Relaxed surfaces of Na2PtCuSn2 (Cccm)

Miller indices refer to the conventional cell with roughly a = 5.3 Å, b = 10.4 Å, c = 8.8 Å. A slab's termination, or an adsorbate's site, needn't be the most stable one. Unless it was free, the lattice is the bulk crystal's, which may come from another functional.

A (010) slab with O added as an adsorbate (4 Cu, 8 Na, 1 O, 4 Pt and 8 Sn atoms), relaxed in RPBE with the first 16 atoms held:
25
Lattice="5.457 0 0 0 9.098 0 0 0 25.4255" pbc="T T F"
Na 4.086 0.994 6.522
Na 1.371 5.543 6.522
Sn 4.11 4.532 8.031
Sn 1.347 9.081 8.031
Cu 2.693 2.296 8.792
Cu 2.764 6.845 8.792
Pt 5.446 2.264 8.851
Pt 0.011 6.813 8.851
Sn 1.361 4.541 9.777
Sn 4.096 9.09 9.777
Na 1.353 1.531 11.469
Na 4.082 3.018 11.456
Na 4.104 6.08 11.469
Na 1.375 7.567 11.456
Sn 4.09 0.008 13.148
Sn 1.367 4.557 13.148
Pt 2.728 6.835 13.996
Pt 2.695 2.264 14.053
Cu 5.451 6.797 14.143
Cu 5.434 2.272 14.179
Sn 4.043 4.516 14.946
Sn 1.375 9.082 14.887
Na 1.561 3.644 16.725
Na 3.537 6.974 16.849
O 3.575 4.724 16.915

A (010) slab with O added as an adsorbate (4 Cu, 8 Na, 1 O, 4 Pt and 8 Sn atoms), relaxed in RPBE with the first 16 atoms held:
25
Lattice="5.457 0 0 0 9.098 0 0 0 25.4255" pbc="T T F"
Na 4.086 0.994 6.522
Na 1.371 5.543 6.522
Sn 4.11 4.532 8.031
Sn 1.347 9.081 8.031
Cu 2.693 2.296 8.792
Cu 2.764 6.845 8.792
Pt 5.446 2.264 8.851
Pt 0.011 6.813 8.851
Sn 1.361 4.541 9.777
Sn 4.096 9.09 9.777
Na 1.353 1.531 11.469
Na 4.082 3.018 11.456
Na 4.104 6.08 11.469
Na 1.375 7.567 11.456
Sn 4.09 0.008 13.148
Sn 1.367 4.557 13.148
Cu 0.046 6.843 14.048
Pt 2.762 6.813 14.046
Pt 2.711 2.284 14.114
Cu 0.001 2.241 14.161
Sn 4.083 4.532 14.885
Sn 1.432 9.08 14.926
Na 1.246 4.031 16.705
Na 4.233 7.118 16.738
O 4.54 4.866 16.836

A (010) slab with CO added as an adsorbate (1 C, 4 Cu, 8 Na, 1 O, 4 Pt and 8 Sn atoms), relaxed in RPBE with the first 16 atoms held:
26
Lattice="5.457 0 0 0 9.098 0 0 0 25.4255" pbc="T T F"
Na 4.086 0.994 6.522
Na 1.371 5.543 6.522
Sn 4.11 4.532 8.031
Sn 1.347 9.081 8.031
Cu 2.693 2.296 8.792
Cu 2.764 6.845 8.792
Pt 5.446 2.264 8.851
Pt 0.011 6.813 8.851
Sn 1.361 4.541 9.777
Sn 4.096 9.09 9.777
Na 1.353 1.531 11.469
Na 4.082 3.018 11.456
Na 4.104 6.08 11.469
Na 1.375 7.567 11.456
Sn 4.09 0.008 13.148
Sn 1.367 4.557 13.148
Pt 2.716 2.289 14.074
Cu 5.422 2.254 14.138
Cu 0.035 6.806 14.138
Pt 2.744 6.835 14.073
Sn 1.399 0.013 14.908
Sn 4.061 4.566 14.917
Na 1.353 3.485 16.45
Na 4.105 7.973 16.516
C 4.051 8.116 19.145
O 4.005 8.162 20.293

A (010) slab with CO added as an adsorbate (1 C, 4 Cu, 8 Na, 1 O, 4 Pt and 8 Sn atoms), relaxed in RPBE with the first 16 atoms held:
26
Lattice="5.457 0 0 0 9.098 0 0 0 25.4255" pbc="T T F"
Na 4.086 0.994 6.522
Na 1.371 5.543 6.522
Sn 4.11 4.532 8.031
Sn 1.347 9.081 8.031
Cu 2.693 2.296 8.792
Cu 2.764 6.845 8.792
Pt 5.446 2.264 8.851
Pt 0.011 6.813 8.851
Sn 1.361 4.541 9.777
Sn 4.096 9.09 9.777
Na 1.353 1.531 11.469
Na 4.082 3.018 11.456
Na 4.104 6.08 11.469
Na 1.375 7.567 11.456
Sn 4.09 0.008 13.148
Sn 1.367 4.557 13.148
Pt 2.736 6.839 14.043
Pt 2.715 2.284 14.08
Cu 5.425 2.253 14.144
Cu 0.035 6.818 14.101
Sn 1.407 0.004 14.934
Sn 4.062 4.572 14.9
Na 1.383 3.403 16.503
Na 4.107 7.739 16.541
C 5.267 5.85 17.98
O 0.551 5.063 18.413

A (010) slab with CO added as an adsorbate (1 C, 4 Cu, 8 Na, 1 O, 4 Pt and 8 Sn atoms), relaxed in RPBE with the first 16 atoms held:
26
Lattice="5.457 0 0 0 9.098 0 0 0 25.4255" pbc="T T F"
Na 4.086 0.994 6.522
Na 1.371 5.543 6.522
Sn 4.11 4.532 8.031
Sn 1.347 9.081 8.031
Cu 2.693 2.296 8.792
Cu 2.764 6.845 8.792
Pt 5.446 2.264 8.851
Pt 0.011 6.813 8.851
Sn 1.361 4.541 9.777
Sn 4.096 9.09 9.777
Na 1.353 1.531 11.469
Na 4.082 3.018 11.456
Na 4.104 6.08 11.469
Na 1.375 7.567 11.456
Sn 4.09 0.008 13.148
Sn 1.367 4.557 13.148
Pt 2.723 2.285 14.028
Cu 5.439 2.252 14.055
Cu 5.399 6.87 14.181
Pt 2.643 6.726 14.737
Sn 4.205 4.447 14.845
Sn 1.299 0.117 14.899
Na 1.413 3.522 16.497
Na 4.059 8.867 16.485
C 2.317 6.394 16.578
O 1.918 5.821 17.546

A (010) slab (4 Cu, 8 Na, 4 Pt and 8 Sn atoms), relaxed in RPBE with the first 16 atoms held:
24
Lattice="5.457 0 0 0 9.098 0 0 0 25.4255" pbc="T T F"
Na 4.086 0.994 6.522
Na 1.371 5.543 6.522
Sn 4.11 4.532 8.031
Sn 1.347 9.081 8.031
Cu 2.693 2.296 8.792
Cu 2.764 6.845 8.792
Pt 5.446 2.264 8.851
Pt 0.011 6.813 8.851
Sn 1.361 4.541 9.777
Sn 4.096 9.09 9.777
Na 1.353 1.531 11.469
Na 4.082 3.018 11.456
Na 4.104 6.08 11.469
Na 1.375 7.567 11.456
Sn 4.09 0.008 13.148
Sn 1.367 4.557 13.148
Pt 2.717 2.288 14.078
Cu 5.42 2.253 14.139
Cu 0.037 6.802 14.141
Pt 2.74 6.837 14.08
Sn 1.398 0.018 14.93
Sn 4.059 4.567 14.93
Na 1.347 3.483 16.435
Na 4.112 8.049 16.432
